Relaxed structures: amorphous Si45Al35La20 oxide

A learned potential made each cell by melting and quenching, and set its density. DFT then relaxed only the atoms.

A cell of the glass (Al10La6O50Si13), relaxed in r2SCAN:
79
Lattice="10.3706 0 0 0 10.3706 0 0 0 10.3706" pbc="T T T"
La 5.702 5.377 0.035
O 4.437 7.269 0.55
O 9.223 9.108 0.53
O 6.595 2.056 0.58
O 7.54 7.073 0.835
Si 1.485 5.523 0.923
O 2.807 1.749 0.991
Al 8.55 5.572 1.047
O 10.272 5.669 1.105
O 6.639 9.749 1.115
Si 7.836 8.632 1.273
O 4.633 3.78 1.548
O 1.999 4.124 1.52
O 3.024 9.103 1.621
La 0.726 10.16 1.652
Al 6.963 0.966 1.876
Si 3.175 3.064 1.87
O 2.121 6.697 1.878
Si 3.524 7.587 1.857
O 7.5 4.565 2.062
O 8.62 0.951 2.437
Al 6.063 3.693 2.654
O 7.905 8.525 2.911
O 0.127 8.582 3.223
O 6.229 2.008 3.276
O 4.222 7.121 3.263
O 3.123 2.621 3.395
O 0.353 1.643 3.599
O 5.624 4.933 3.803
Si 9.195 1.221 3.937
Si 9.058 8.648 4.017
Al 1.954 1.76 4.302
Si 4.498 5.916 4.377
O 2.208 0.089 4.581
La 1.208 7.053 4.572
O 3.021 5.262 4.657
O 9.019 10.141 4.707
O 8.38 2.344 4.792
O 9.051 7.289 4.906
O 0.304 4.923 5.034
Al 6.619 2 5.098
La 8.354 4.987 5.128
O 3.211 8.328 5.578
Al 1.853 4.4 5.718
O 2.004 2.659 5.826
O 5.091 6.452 5.807
O 6.187 3.463 5.93
Si 2.228 9.575 5.921
O 6.254 0.594 6.021
O 0.828 8.817 6.254
Al 4.354 7.74 6.742
O 2.704 0.112 7.169
O 2.047 5.297 7.179
Al 1.942 1.699 7.307
Al 5.85 4.361 7.363
O 7.383 5.354 7.375
Si 6.415 10.14 7.39
O 5.299 8.95 7.546
O 0.197 1.493 7.627
O 7.863 9.535 7.653
O 9.552 3.965 7.944
O 3.273 7.449 8.177
O 4.481 5.222 8.283
O 9.521 6.674 8.286
La 9.865 8.979 8.285
Si 8.704 5.318 8.394
Si 2.935 5.85 8.374
O 2.701 2.443 8.633
Si 9.732 2.469 8.633
O 5.917 0.701 8.714
O 8.25 1.842 8.847
O 6.06 3.37 8.806
Si 6.717 2.005 9.351
La 3.842 9.522 9.656
O 8.077 4.962 9.846
O 2.174 5.666 9.811
O 1.617 10.345 9.832
Al 1.802 1.809 9.929
O 0.171 2.456 10.044

A cell of the glass (Al10La6O50Si13), relaxed in r2SCAN:
79
Lattice="10.3706 0 0 0 10.3706 0 0 0 10.3706" pbc="T T T"
Si 8.007 3.206 0.014
O 7.294 1.788 0.063
O 0.586 7.718 0.313
O 6.157 6.734 0.378
O 4.337 1.834 0.631
La 6.839 10.137 0.754
O 3.203 6.374 0.943
Si 9.942 6.635 0.891
O 0.543 5.333 1.195
O 8.533 3.701 1.436
Al 4.97 6.007 1.447
O 2.766 9.591 1.45
O 5.057 4.277 1.453
O 2.537 3.679 1.619
Si 4.063 3.047 1.665
Al 2.102 5.376 2.062
O 9.194 7.173 2.228
O 0.378 9.273 2.583
Si 1.926 9.725 2.807
O 8.141 9.546 2.893
O 4.37 2.36 3.118
Al 8.507 3.314 3.104
O 5.552 6.334 3.07
Si 9.415 8.526 3.086
O 1.788 0.954 3.176
O 9.633 1.989 3.451
O 7.02 2.437 3.638
O 2.139 6.062 3.591
O 2.568 8.906 4.049
Si 0.696 1.645 4.143
Si 5.513 2.715 4.172
O 8.694 4.613 4.199
Si 5.47 5.849 4.581
Al 2.714 7.271 4.64
O 1.297 3.043 4.738
O 9.533 8.305 4.687
O 5.186 4.19 4.804
La 8.22 0.405 4.906
O 4.304 6.736 5.283
O 0.293 0.639 5.361
O 5.419 1.589 5.373
O 6.82 5.857 5.556
Si 8.303 5.048 5.684
Al 10.129 7.531 6.14
Si 1.849 3.191 6.243
O 1.635 7.343 6.218
O 2.926 1.927 6.416
O 9.388 6.009 6.372
O 2.571 4.58 6.526
Si 4.415 1.207 6.596
O 8.158 3.679 6.642
O 7.338 9.466 6.658
O 4.05 10.024 6.739
La 1.663 10.078 7.249
O 0.658 2.897 7.343
Al 2.448 6.127 7.348
O 9.851 8.832 7.372
O 8.946 0.922 7.546
Al 9.257 2.67 7.622
La 5.307 4.558 7.693
Si 8.489 9.714 7.796
O 5.095 1.847 7.923
O 4.08 6.426 7.918
La 5.438 8.353 8.005
O 6.828 6.406 8.282
O 1.586 5.931 8.86
O 3.507 3.651 9.061
O 2.661 8.573 9.104
O 2.618 0.874 9.198
O 7.851 9.336 9.217
Al 3.992 2.005 9.309
O 9.281 3.145 9.323
O 6.994 4.354 9.728
La 1.3 3.799 9.755
Si 7.242 6.007 9.782
O 4.973 9.676 9.911
Al 2.108 7.182 10.031
O 8.783 6.228 10.197
Al 3.244 9.861 10.192

A cell of the glass (Al10La6O50Si13), relaxed in r2SCAN:
79
Lattice="10.3706 0 0 0 10.3706 0 0 0 10.3706" pbc="T T T"
O 5.629 0.389 0.027
O 6.272 3.498 0.017
La 0.124 6.231 0.223
O 9.255 3.142 0.331
Al 7.704 4.264 0.366
O 7.442 9.044 0.376
O 0.003 8.315 0.742
Al 9.103 9.498 0.702
O 4.333 6.08 0.839
Si 6.202 9.761 1.157
O 4.981 8.875 1.768
O 7.852 4.777 2.015
Al 9.822 3.129 2.109
Al 4.901 7.103 2.112
La 1.46 10.253 2.141
O 0.063 4.778 2.281
O 9.298 10.194 2.275
O 6.739 0.284 2.437
O 6.595 7.052 2.429
O 0.996 2.364 2.528
O 3.298 1.459 2.996
O 8.668 2.219 3.026
Si 7.567 5.988 3.062
Si 8.211 0.662 3.159
O 2.91 4.223 3.153
Si 2.345 2.696 3.427
O 9.063 6.656 3.369
O 4.038 6.611 3.567
O 2.543 9 3.577
Si 10.246 5.585 3.706
O 1.336 6.254 3.886
Si 2.848 5.627 4.008
La 4.683 10.178 4.043
O 0.671 0.235 4.48
O 6.983 5.511 4.517
O 8.113 0.312 4.697
O 9.677 4.605 4.894
O 2.063 2.739 5.04
Al 1.6 9.26 5.06
O 5.492 1.17 5.612
Al 8.04 4.607 5.588
O 3.057 5.358 5.612
La 9.74 1.545 5.735
O 7.418 3.003 5.791
O 5.206 8.601 5.945
O 0.592 8.151 5.961
O 2.925 9.891 6.07
Al 2.992 3.675 6.199
Si 5.965 2.492 6.342
O 4.788 3.644 6.282
La 5.244 6.309 6.509
Si 4.073 9.201 6.945
O 7.616 5.409 7.099
O 9.116 9.647 7.224
Si 10.231 8.47 7.352
O 2.167 3.388 7.708
O 3.579 7.921 7.818
O 6.117 2.247 7.961
O 9.333 2.267 8.05
O 9.51 7.102 8.047
O 4.68 10.232 8.038
O 6.854 7.581 8.197
Si 8.011 6.466 8.272
La 7.162 10.1 8.282
O 0.935 8.862 8.469
O 4.423 4.926 8.803
Al 5.238 3.281 9.09
Al 2.434 8.383 9.116
Si 2.27 2.995 9.246
Si 9.776 1.979 9.534
O 3.724 2.203 9.467
Al 4.093 0.431 9.593
O 8.252 5.634 9.688
O 2.334 6.727 9.748
O 1.052 2.057 9.763
O 9.23 0.527 10.003
Si 3.466 5.548 9.998
O 2.353 4.31 10.24
O 2.884 9.721 10.174

A cell of the glass (Al10La6O50Si13), relaxed in r2SCAN:
79
Lattice="10.3706 0 0 0 10.3706 0 0 0 10.3706" pbc="T T T"
O 3.797 6.153 0.01
O 0.575 9.815 0.187
O 3.659 3.514 0.413
O 0.968 2.151 0.52
O 7.327 7.197 0.533
O 5.221 1.325 0.615
La 8.083 4.834 0.733
O 8.739 2.317 0.883
O 1.903 7.677 0.853
O 5.502 8.962 0.901
O 8.139 9.685 1.094
O 2.795 10.157 1.213
Al 3.888 4.959 1.372
Si 7.023 8.545 1.401
Si 1.473 9.135 1.388
Al 4.58 10.353 1.529
Si 10.18 2.443 1.623
O 10.241 4.005 2.111
O 5.517 5.141 2.097
O 2.586 5.144 2.443
O 0.775 9.019 2.804
O 0.044 1.432 2.919
O 7.082 8.448 3.018
Al 1.164 4.584 3.159
O 7.817 5.835 3.171
O 4.947 0.228 3.251
Si 6.292 5.277 3.503
La 9.143 9.709 3.578
O 6.611 3.83 4.137
Al 1.208 1.467 4.323
O 1.52 3.216 4.279
O 0.361 5.75 4.273
O 4.316 2.772 4.434
O 2.786 0.734 4.543
Si 4.346 1.168 4.463
Al 8.977 6.033 4.525
O 5.505 6.167 4.672
La 5.929 8.644 5.002
O 8.873 7.628 5.227
Al 2.967 3.44 5.291
Si 7.425 3.653 5.529
O 2.884 5.237 5.45
O 7.698 9.988 5.493
O 0.284 0.706 5.617
O 7.84 2.099 5.56
O 8.574 4.739 5.597
O 5.41 0.72 5.72
Al 1.233 5.827 5.814
Al 4.309 6.073 5.992
Si 7.021 0.883 6.274
O 3.962 7.815 6.338
O 1.428 7.366 6.542
O 6.464 3.82 6.806
O 2.643 2.887 6.862
Al 8.655 8.123 6.933
Si 0.563 0.102 7.104
O 0.492 4.962 7.143
O 2.056 9.771 7.132
O 6.886 8.058 7.245
Si 2.586 8.258 7.153
O 9.669 9.513 7.479
O 4.701 5.449 7.586
O 7.192 0.843 7.857
Si 5.721 4.266 8.139
O 9.261 6.95 8.112
O 0.61 1.112 8.429
Si 10.221 5.747 8.439
La 1.743 3.42 8.681
O 3.031 7.963 8.734
O 5.107 2.922 8.764
La 5.754 7.321 9.098
O 6.568 5.044 9.273
O 1.312 6.06 9.251
O 3.116 1.408 9.394
O 9.628 4.616 9.419
La 8.702 0.544 9.573
Si 2.474 6.954 9.923
Si 4.346 2.259 10.039
Al 1.678 0.738 10.098

A cell of the glass (Al11La5O50Si13), relaxed in r2SCAN:
79
Lattice="10.3152 0 0 0 10.3152 0 0 0 10.3152" pbc="T T T"
O 3.019 6.746 0.254
O 8.275 0.239 0.399
La 4.862 2.506 0.531
O 0.388 9.164 0.509
Al 1.074 3.018 0.645
Si 6.942 7.08 0.601
O 10.205 1.727 0.791
Si 9.964 7.746 0.829
Al 6.724 9.894 0.936
O 8.346 7.824 1.02
O 5.91 8.307 0.985
O 2.75 3.314 1.071
La 3.448 8.902 1.141
O 7.318 2.849 1.256
O 6.654 5.67 1.259
Al 8.485 1.607 1.655
O 0.444 4.056 1.943
O 3.825 0.835 2.037
La 2.426 5.418 2.034
Al 7.062 4.288 2.286
O 0.221 7.21 2.293
O 6.961 0.261 2.551
O 5.419 3.792 2.97
O 3.351 7.338 2.962
O 9.268 1.809 3.279
O 8.378 4.438 3.346
Al 9.837 3.559 3.372
Si 3.598 0.715 3.635
O 9.749 9.313 3.744
O 2.791 9.625 3.776
Si 10.197 7.78 3.873
Si 6.429 10.171 4.069
O 6.22 8.594 4.216
O 2.653 1.816 4.344
Si 2.865 8.082 4.338
O 5.042 0.665 4.357
Al 9.22 0.479 4.482
Si 5.007 4.298 4.463
O 3.331 4.268 4.604
O 5.553 5.778 4.585
O 1.333 7.606 4.616
O 9.147 6.902 4.704
O 0.695 3.577 4.79
O 7.555 0.347 5.127
Si 2.24 3.151 5.133
Al 5.548 7.365 5.222
O 3.895 7.836 5.524
O 5.6 3.41 5.714
O 10.063 0.855 5.958
O 8.105 4.347 6.05
Al 8.474 6.102 6.065
O 6.835 6.972 6.608
O 2.208 2.94 6.775
Si 6.796 3.699 6.777
O 2.04 9.905 6.916
La 9.888 2.938 7.208
Al 0.337 10.009 7.185
O 4.719 10.283 7.314
O 9.551 5.888 7.447
O 7.4 2.372 7.497
O 9.977 8.462 7.695
La 6.777 0.195 7.88
Si 3.242 10.117 7.948
O 6.409 4.748 7.959
Si 6.152 6.342 8.031
O 1.704 6.686 7.969
O 4.623 6.697 8.07
Si 0.155 6.99 8.218
Si 2.662 2.773 8.401
O 10.005 0.736 8.483
O 2.841 1.175 8.803
O 4.01 3.456 8.84
Al 3.124 7.107 8.834
O 1.227 3.223 9.129
O 3.231 8.905 9.056
O 6.965 7.011 9.271
O 10.224 6.786 9.867
Al 9.95 0.28 10.149
O 5.724 0.403 10.061

A cell of the glass (Al10La6O50Si13), relaxed in r2SCAN:
79
Lattice="10.3706 0 0 0 10.3706 0 0 0 10.3706" pbc="T T T"
La 5.872 4.832 0.202
O 1.618 3.242 0.263
La 4.102 0.55 0.538
O 8.58 1.47 0.562
O 0.177 8.227 0.612
Si 10.101 6.651 0.674
O 5.619 7.404 0.758
O 1.916 10.319 0.862
O 0.942 5.69 1.238
Si 0.975 4.077 1.503
O 9.766 3.615 1.585
Si 0.841 9.373 1.556
Si 8.574 2.539 1.731
O 8.877 6.523 1.775
O 7.092 3.184 1.895
O 4.671 4.298 1.947
O 5.466 9.5 2.011
O 10.039 10.236 2.323
Si 5.57 7.866 2.388
O 4.695 1.473 2.689
O 1.555 8.547 2.747
Al 5.539 3.008 2.756
O 1.83 3.761 2.822
O 6.496 6.487 2.784
O 4.002 7.438 2.809
Si 8.083 6.271 3.182
O 8.875 1.97 3.358
Si 2.851 8.308 3.629
Al 5.16 10.334 3.606
Si 9.424 0.374 3.717
O 8.389 4.84 3.819
La 3.625 5.151 3.976
O 5.96 8.571 4.079
O 3.517 9.705 4.131
O 8.097 9.988 4.186
O 8.351 7.419 4.321
La 2.059 1.886 4.455
O 5.407 3.462 4.453
Al 8.901 3.444 4.678
O 2.352 7.258 4.735
Si 7.416 8.65 4.829
O 0.136 0.441 4.884
O 5.679 0.754 5.106
O 0.097 3.31 5.339
O 2.607 3.859 5.547
Al 5.944 2.375 5.716
O 7.671 3.01 5.967
O 4.065 6.2 6.322
O 2.498 0.815 6.394
Al 1.13 4.229 6.447
O 7.127 8.773 6.402
Al 2.497 7.006 6.475
La 4.322 9.963 6.843
O 1.12 5.988 6.907
O 9.05 5.039 7.052
O 2.488 8.552 7.239
La 0.643 10.049 7.21
O 5.086 2.141 7.254
Si 7.913 3.96 7.387
O 9.616 8.025 7.47
O 6.5 4.708 7.588
Al 4.959 5.53 7.614
Al 9.959 6.34 7.831
Al 8.123 8.871 7.878
O 1.17 3.621 8.044
O 8.673 0.13 8.157
Si 4.415 2.744 8.607
O 8.252 2.982 8.605
O 4.124 4.325 8.603
O 3.013 1.89 8.926
O 5.164 6.705 8.859
O 0.386 1.396 9.068
Al 8.955 1.489 9.213
Si 1.496 2.576 9.164
O 7.267 8.231 9.224
O 4.864 9.36 9.268
O 9.734 6.162 9.566
Si 5.731 8.025 9.602
O 5.296 2.458 9.932
